Relaxed structures: monolayer GeS on TaN(110)

The learned potential PET-MAD placed the sheet on the contact. DFT then relaxed the sheet and the contact's outer planes.

The sheet on a slab of the contact (Ge20N72S20Ta72), relaxed in r2SCAN+rVV10:
184
Lattice="0 9.2134 0 -17.6624 0 0 0 0 27.1951" pbc="T T F"
N -13.247 1.536 7.03
N -8.831 1.536 7.03
N -4.416 1.536 7.03
N 0 1.536 7.03
N -13.247 4.607 7.03
N -8.831 4.607 7.03
N -4.416 4.607 7.03
N 0 4.607 7.03
N -13.247 7.678 7.03
N -8.831 7.678 7.03
N -4.416 7.678 7.03
N 0 7.678 7.03
Ta -15.455 1.536 7.125
Ta -11.039 1.536 7.125
Ta -6.623 1.536 7.125
Ta -2.208 1.536 7.125
Ta -15.455 4.607 7.125
Ta -11.039 4.607 7.125
Ta -6.623 4.607 7.125
Ta -2.208 4.607 7.125
Ta -15.455 7.678 7.125
Ta -11.039 7.678 7.125
Ta -6.623 7.678 7.125
Ta -2.208 7.678 7.125
N -15.455 0 8.498
Ta -13.247 0 8.505
N -11.039 0 8.498
Ta -8.831 0 8.505
N -6.623 0 8.498
Ta -4.416 0 8.505
N -2.208 0 8.498
Ta 0 0 8.505
N -15.455 3.071 8.498
Ta -13.247 3.071 8.505
N -11.039 3.071 8.498
Ta -8.831 3.071 8.505
N -6.623 3.071 8.498
Ta -4.416 3.071 8.505
N -2.208 3.071 8.498
Ta 0 3.071 8.505
N -15.455 6.142 8.498
Ta -13.247 6.142 8.505
N -11.039 6.142 8.498
Ta -8.831 6.142 8.505
N -6.623 6.142 8.498
Ta -4.416 6.142 8.505
N -2.208 6.142 8.498
Ta 0 6.142 8.505
Ta -15.455 1.536 10.024
Ta -11.039 1.536 10.024
Ta -6.623 1.536 10.024
Ta -2.208 1.536 10.024
Ta -15.455 4.607 10.024
Ta -11.039 4.607 10.024
Ta -6.623 4.607 10.024
Ta -2.208 4.607 10.024
Ta -15.455 7.678 10.024
Ta -11.039 7.678 10.024
Ta -6.623 7.678 10.024
Ta -2.208 7.678 10.024
N -13.247 1.536 10.209
N -8.831 1.536 10.209
N -4.416 1.536 10.209
N 0 1.536 10.209
N -13.247 4.607 10.209
N -8.831 4.607 10.209
N -4.416 4.607 10.209
N 0 4.607 10.209
N -13.247 7.678 10.209
N -8.831 7.678 10.209
N -4.416 7.678 10.209
N 0 7.678 10.209
N -15.455 0 11.548
N -11.039 0 11.548
N -6.623 0 11.548
N -2.208 0 11.548
N -15.455 3.071 11.548
N -11.039 3.071 11.548
N -6.623 3.071 11.548
N -2.208 3.071 11.548
N -15.455 6.142 11.548
N -11.039 6.142 11.548
N -6.623 6.142 11.548
N -2.208 6.142 11.548
Ta -13.247 0 11.814
Ta -8.831 0 11.814
Ta -4.416 0 11.814
Ta 0 0 11.814
Ta -13.247 3.071 11.814
Ta -8.831 3.071 11.814
Ta -4.416 3.071 11.814
Ta 0 3.071 11.814
Ta -13.247 6.142 11.814
Ta -8.831 6.142 11.814
Ta -4.416 6.142 11.814
Ta 0 6.142 11.814
Ta -1.887 1.561 13.104
Ta -1.889 4.607 13.127
Ta -15.173 1.498 13.191
Ta -6.263 1.526 13.158
Ta -10.708 1.559 13.248
Ta -6.27 4.606 13.174
Ta -15.162 7.642 13.181
Ta -6.279 7.643 13.153
Ta -1.892 7.638 13.156
N -12.897 1.625 13.321
Ta -15.19 4.621 13.257
N -12.869 4.569 13.329
Ta -10.712 4.577 13.314
N -8.44 4.562 13.343
N -12.899 7.681 13.337
Ta -10.747 7.66 13.289
N -8.455 7.684 13.295
N -17.357 1.536 13.374
N -4.069 1.541 13.383
N -8.453 1.64 13.353
N -17.353 4.609 13.407
N -4.071 4.637 13.437
N -17.306 7.629 13.368
N -4.059 7.653 13.374
Ta -8.827 0.02 14.648
N -10.677 3.066 14.621
N -1.855 6.163 14.601
N -6.381 9.165 14.628
N -1.99 9.201 14.595
N -10.904 0.037 14.656
Ta -13.057 0.092 14.716
N -15.422 3.027 14.69
N -6.339 3.041 14.689
N -2.004 3.045 14.718
Ta -13.093 6.09 14.743
N -10.906 6.134 14.729
N -6.439 6.148 14.676
N -15.213 6.169 14.74
Ta -8.833 6.158 14.721
N -15.262 9.146 14.672
Ta -13.435 3.099 14.828
Ta -8.505 3.159 14.848
Ta -17.587 3.048 14.918
Ta -4.289 3.059 14.894
Ta -17.525 9.174 14.892
Ta -4.221 9.189 14.912
Ta -4.468 6.131 15.04
Ta -17.329 6.122 15.087
Ge -2.034 1.167 16.232
Ge -2.011 5.282 16.33
Ge -15.379 0.726 16.503
Ge -6.365 0.737 16.452
S -3.96 7.729 16.798
S -0.068 7.764 16.822
Ge -16.352 4.873 17.222
Ge -5.443 4.87 17.181
Ge -9.092 8.927 17.2
S -14.284 3.589 17.341
S -7.542 3.61 17.294
Ge -12.668 5.215 17.279
Ge -9.172 5.245 17.263
Ge -12.696 8.965 17.254
S -4.074 3.104 17.387
S -0.024 3.086 17.421
S -10.912 3.654 17.47
S -7.24 7.718 17.676
S -14.533 7.744 17.753
S -10.899 7.637 17.903
S -2.037 5.921 19.119
S -2.054 0.704 19.155
S -9.12 1.063 19.225
S -12.649 1.069 19.256
S -5.453 5.583 19.431
Ge -3.779 7.418 19.353
Ge -0.307 7.421 19.394
S -16.319 5.582 19.485
S -16.108 0.935 19.604
S -5.663 0.913 19.551
Ge -3.767 2.272 19.713
Ge -0.36 2.28 19.742
Ge -7.298 2.514 19.746
Ge -10.877 2.647 19.694
S -12.696 5.608 19.677
S -9.08 5.61 19.654
Ge -14.479 2.537 19.791
Ge -14.58 7.162 20.034
Ge -7.184 7.18 19.963
Ge -10.883 7.108 20.219

The sheet on a slab of the contact (Ge20N84S20Ta84), relaxed in r2SCAN+rVV10:
208
Lattice="0 9.2134 0 -17.6624 0 0 0 0 28.8048" pbc="T T F"
N -15.455 0 7.015
N -11.039 0 7.015
N -6.623 0 7.015
N -2.208 0 7.015
N -15.455 3.071 7.015
N -11.039 3.071 7.015
N -6.623 3.071 7.015
N -2.208 3.071 7.015
N -15.455 6.142 7.015
N -11.039 6.142 7.015
N -6.623 6.142 7.015
N -2.208 6.142 7.015
Ta -13.247 0 7.12
Ta -8.831 0 7.12
Ta -4.416 0 7.12
Ta 0 0 7.12
Ta -13.247 3.071 7.12
Ta -8.831 3.071 7.12
Ta -4.416 3.071 7.12
Ta 0 3.071 7.12
Ta -13.247 6.142 7.12
Ta -8.831 6.142 7.12
Ta -4.416 6.142 7.12
Ta 0 6.142 7.12
Ta -15.455 1.536 8.48
N -13.247 1.536 8.533
Ta -11.039 1.536 8.48
N -8.831 1.536 8.533
Ta -6.623 1.536 8.48
N -4.416 1.536 8.533
Ta -2.208 1.536 8.48
N 0 1.536 8.533
Ta -15.455 4.607 8.48
N -13.247 4.607 8.533
Ta -11.039 4.607 8.48
N -8.831 4.607 8.533
Ta -6.623 4.607 8.48
N -4.416 4.607 8.533
Ta -2.208 4.607 8.48
N 0 4.607 8.533
Ta -15.455 7.678 8.48
N -13.247 7.678 8.533
Ta -11.039 7.678 8.48
N -8.831 7.678 8.533
Ta -6.623 7.678 8.48
N -4.416 7.678 8.533
Ta -2.208 7.678 8.48
N 0 7.678 8.533
Ta -13.247 0 10.046
Ta -8.831 0 10.046
Ta -4.416 0 10.046
Ta 0 0 10.046
Ta -13.247 3.071 10.046
Ta -8.831 3.071 10.046
Ta -4.416 3.071 10.046
Ta 0 3.071 10.046
Ta -13.247 6.142 10.046
Ta -8.831 6.142 10.046
Ta -4.416 6.142 10.046
Ta 0 6.142 10.046
N -15.455 0 10.184
N -11.039 0 10.184
N -6.623 0 10.184
N -2.208 0 10.184
N -15.455 3.071 10.184
N -11.039 3.071 10.184
N -6.623 3.071 10.184
N -2.208 3.071 10.184
N -15.455 6.142 10.184
N -11.039 6.142 10.184
N -6.623 6.142 10.184
N -2.208 6.142 10.184
N -13.247 1.536 11.545
N -8.831 1.536 11.545
N -4.416 1.536 11.545
N 0 1.536 11.545
N -13.247 4.607 11.545
N -8.831 4.607 11.545
N -4.416 4.607 11.545
N 0 4.607 11.545
N -13.247 7.678 11.545
N -8.831 7.678 11.545
N -4.416 7.678 11.545
N 0 7.678 11.545
Ta -15.455 1.536 11.829
Ta -11.039 1.536 11.829
Ta -6.623 1.536 11.829
Ta -2.208 1.536 11.829
Ta -15.455 4.607 11.829
Ta -11.039 4.607 11.829
Ta -6.623 4.607 11.829
Ta -2.208 4.607 11.829
Ta -15.455 7.678 11.829
Ta -11.039 7.678 11.829
Ta -6.623 7.678 11.829
Ta -2.208 7.678 11.829
Ta -13.247 0 13.121
Ta -8.831 0 13.121
Ta -4.416 0 13.121
Ta 0 0 13.121
Ta -13.247 3.071 13.121
Ta -8.831 3.071 13.121
Ta -4.416 3.071 13.121
Ta 0 3.071 13.121
Ta -13.247 6.142 13.121
Ta -8.831 6.142 13.121
Ta -4.416 6.142 13.121
Ta 0 6.142 13.121
N -15.455 0 13.415
N -11.039 0 13.415
N -6.623 0 13.415
N -2.208 0 13.415
N -15.455 3.071 13.415
N -11.039 3.071 13.415
N -6.623 3.071 13.415
N -2.208 3.071 13.415
N -15.455 6.142 13.415
N -11.039 6.142 13.415
N -6.623 6.142 13.415
N -2.208 6.142 13.415
N -13.21 1.517 14.832
N -8.865 1.516 14.832
N -4.363 1.536 14.809
N -0.051 1.535 14.808
N -17.621 4.595 14.762
N -13.224 4.592 14.772
N -8.849 4.588 14.774
N -4.456 4.595 14.761
N -13.257 7.7 14.791
N -8.807 7.707 14.785
N -4.407 7.712 14.776
N -0.013 7.71 14.773
Ta -11.02 7.626 14.871
Ta -15.49 7.732 14.914
Ta -6.593 7.732 14.916
Ta -15.462 1.506 15.03
Ta -11.037 1.504 15.046
Ta -6.614 1.506 15.028
Ta -15.399 4.533 15.034
Ta -6.674 4.532 15.037
Ta -11.038 4.565 14.991
Ta -2.209 4.644 15.015
Ta -2.21 7.67 15.021
Ta -2.207 1.478 15.092
N -11.041 3.043 16.238
N -2.208 3.064 16.304
N -15.44 6.126 16.305
Ta -9.014 6.112 16.349
N -6.639 6.127 16.305
Ta -4.186 6.158 16.309
Ta -0.228 6.159 16.311
N -11.042 9.164 16.341
N -2.207 9.196 16.272
Ta -17.627 3.059 16.363
Ta -4.451 3.058 16.364
Ta -13.076 6.104 16.359
Ta -13.37 9.174 16.408
Ta -8.706 9.177 16.413
Ta -13.582 3.063 16.508
Ta -8.493 3.059 16.51
N -11.048 6.102 16.456
N -2.206 6.169 16.537
Ta -17.341 9.207 16.452
Ta -4.735 9.209 16.454
N -15.643 3.098 16.577
N -6.435 3.095 16.579
N -15.35 9.124 16.564
N -6.723 9.126 16.566
Ge -11.042 7.476 17.965
Ge -15.164 6.987 18.06
Ge -6.932 6.984 18.058
S -13.091 4.644 18.33
S -8.989 4.648 18.325
Ge -11.038 2.014 18.646
Ge -14.472 1.854 18.732
Ge -7.607 1.853 18.735
Ge -3.968 2.214 18.9
Ge -0.451 2.215 18.899
Ge -4.065 6.027 18.905
Ge -0.355 6.026 18.906
S -12.847 0.232 19.011
S -9.233 0.231 19.013
S -5.566 0.548 18.978
S -16.514 0.551 18.974
S -2.209 0.652 19.103
S -16.255 4.742 19.413
S -5.825 4.741 19.413
S -2.21 4.728 19.509
Ge -12.897 4.488 20.808
Ge -9.186 4.491 20.802
S -11.041 2.98 20.89
S -3.986 7.325 20.901
S -0.431 7.325 20.901
S -14.452 2.559 20.989
S -7.63 2.562 20.991
S -11.041 6.938 21.012
S -14.594 7.246 21.178
S -7.487 7.245 21.18
S -3.981 2.595 21.299
S -0.438 2.595 21.297
Ge -2.209 8.915 21.338
Ge -12.704 8.568 21.434
Ge -9.377 8.567 21.435
Ge -16.261 8.811 21.412
Ge -5.819 8.81 21.415
Ge -16.207 4.104 21.648
Ge -5.872 4.105 21.649
Ge -2.21 4.143 21.818
